Relaxed surfaces of Sc2CoNi (Fm-3m)

Miller indices refer to the conventional cell with roughly a = 6.2 Å. A slab's termination, or an adsorbate's site, needn't be the most stable one. Unless it was free, the lattice is the bulk crystal's, which may come from another functional.

A (110) slab (5 Co, 5 Ni and 10 Sc atoms, net moment 2.9 μB), relaxed in r2SCAN+rVV10:
20
Lattice="4.4492 0 0 0 6.2921 0 0 0 23.7983" pbc="T T F"
Sc 2.225 1.586 7.416
Sc 2.225 4.706 7.416
Co 0 0 7.643
Ni 0 3.146 7.701
Ni 2.225 0 9.642
Co 2.225 3.146 9.631
Sc 0 1.575 9.687
Sc 0 4.717 9.687
Co 0 0 11.899
Sc 2.225 1.579 11.899
Ni 0 3.146 11.899
Sc 2.225 4.713 11.899
Sc 0 1.575 14.111
Sc 0 4.717 14.111
Ni 2.225 0 14.157
Co 2.225 3.146 14.167
Ni 0 3.146 16.098
Co 0 0 16.155
Sc 2.225 1.586 16.383
Sc 2.225 4.706 16.383

A (111) slab (6 Co, 6 Ni and 12 Sc atoms, net moment 4.5 μB), relaxed in r2SCAN+rVV10:
24
Lattice="4.4492 0 0 0 7.7062 0 0 0 25.7982" pbc="T T F"
Ni 0 2.602 7.903
Sc 2.225 1.197 8.301
Sc 0 5.209 8.335
Co 2.225 3.805 9.226
Co 0 0.024 9.35
Sc 0 2.572 10.227
Sc 2.225 6.422 10.164
Ni 0 5.157 11.046
Ni 2.225 1.269 11.063
Sc 2.225 3.858 11.981
Sc 0 7.703 11.995
Co 0 2.569 12.899
Co 2.225 6.422 12.899
Sc 2.225 1.279 13.818
Sc 0 5.141 13.803
Ni 2.225 3.868 14.735
Ni 0 7.687 14.753
Sc 0 2.566 15.571
Sc 2.225 6.422 15.634
Co 0 5.113 16.448
Co 2.225 1.332 16.573
Sc 2.225 3.94 17.498
Sc 0 7.634 17.463
Ni 0 2.536 17.895

A (331) slab (16 Co, 16 Ni and 32 Sc atoms, net moment 9.8 μB), relaxed in r2SCAN+rVV10:
64
Lattice="8.8983 0 0 2.2246 9.6967 0 0 0 26.448" pbc="T T F"
Ni 4.452 2.62 7.808
Sc 2.034 1.708 7.897
Sc 6.866 1.7 7.897
Co 4.45 0.192 8.311
Co 8.895 0.088 8.462
Sc 4.422 8.211 8.472
Sc 8.925 8.195 8.471
Sc 8.896 5.01 9.119
Sc 4.451 5.057 9.101
Ni 2.219 6.694 9.118
Ni 6.679 6.694 9.085
Co 2.239 3.556 9.699
Co 6.658 3.553 9.695
Sc 4.447 2.031 10.098
Sc 8.9 2.066 10.093
Ni 2.215 0.5 10.332
Ni 6.684 0.496 10.328
Sc 2.224 8.669 10.732
Sc 6.675 8.664 10.677
Co 4.453 7.133 10.966
Co 8.895 7.12 10.963
Sc 2.226 5.61 11.376
Sc 6.673 5.612 11.369
Ni 4.451 4.131 11.753
Ni 8.897 4.126 11.763
Sc 2.227 2.548 12.176
Sc 6.671 2.549 12.169
Co 4.448 0.98 12.555
Co 8.899 1 12.555
Sc 4.453 9.167 12.88
Sc 8.894 9.166 12.879
Ni 2.224 7.653 13.243
Ni 6.675 7.657 13.205
Sc 4.446 6.143 13.568
Sc 8.902 6.145 13.569
Co 2.226 4.634 13.893
Co 6.673 4.614 13.893
Sc 4.447 3.066 14.272
Sc 8.901 3.065 14.279
Ni 2.223 1.483 14.695
Ni 6.675 1.488 14.685
Sc 0.001 0.002 15.079
Sc 4.448 0.004 15.072
Co 4.445 8.178 15.482
Co 8.902 8.19 15.485
Sc 6.675 6.641 15.716
Sc 2.224 6.647 15.771
Ni 4.459 5.114 16.116
Ni 8.889 5.118 16.12
Sc 2.227 3.583 16.35
Sc 6.672 3.548 16.355
Co 4.434 2.057 16.749
Co 8.914 2.061 16.753
Sc 2.223 0.557 17.347
Sc 6.676 0.604 17.329
Ni 6.679 8.616 17.33
Ni 2.22 8.616 17.363
Co 6.677 5.526 17.986
Sc 4.476 7.1 17.976
Sc 8.872 7.116 17.977
Co 2.224 5.422 18.137
Ni 2.221 2.994 18.64
Sc 4.64 3.906 18.551
Sc 8.706 3.914 18.551

A (221) slab (10 Co, 10 Ni and 20 Sc atoms, net moment 6.4 μB), relaxed in r2SCAN+rVV10:
40
Lattice="4.4492 0 0 0 13.3475 0 0 0 25.3868" pbc="T T F"
Sc 2.225 1.733 7.57
Co 0 0.168 8.187
Sc 0 5.077 8.418
Ni 2.225 6.411 8.354
Sc 2.225 11.932 8.436
Co 2.225 3.73 9.163
Ni 0 10.505 9.238
Sc 2.225 8.872 9.425
Sc 0 2.263 9.629
Co 0 7.377 10.011
Ni 2.225 0.761 10.062
Sc 2.225 5.924 10.649
Sc 0 12.613 10.606
Co 2.225 11.096 11.043
Ni 0 4.476 11.112
Sc 0 9.636 11.616
Sc 2.225 2.956 11.683
Ni 2.225 8.186 12.116
Co 0 1.474 12.177
Sc 0 6.713 12.684
Sc 2.225 13.308 12.703
Co 2.225 5.2 13.21
Ni 0 11.835 13.27
Sc 0 3.717 13.704
Sc 2.225 10.386 13.771
Ni 2.225 2.198 14.275
Co 0 8.925 14.344
Sc 0 0.75 14.738
Sc 2.225 7.409 14.78
Ni 0 5.913 15.324
Co 2.225 12.645 15.376
Sc 2.225 4.41 15.758
Sc 0 11.149 15.961
Ni 2.225 9.516 16.148
Co 0 2.944 16.224
Ni 0 0.263 17.033
Sc 2.225 1.597 16.969
Sc 0 8.089 16.951
Co 2.225 6.506 17.2
Sc 0 4.941 17.817
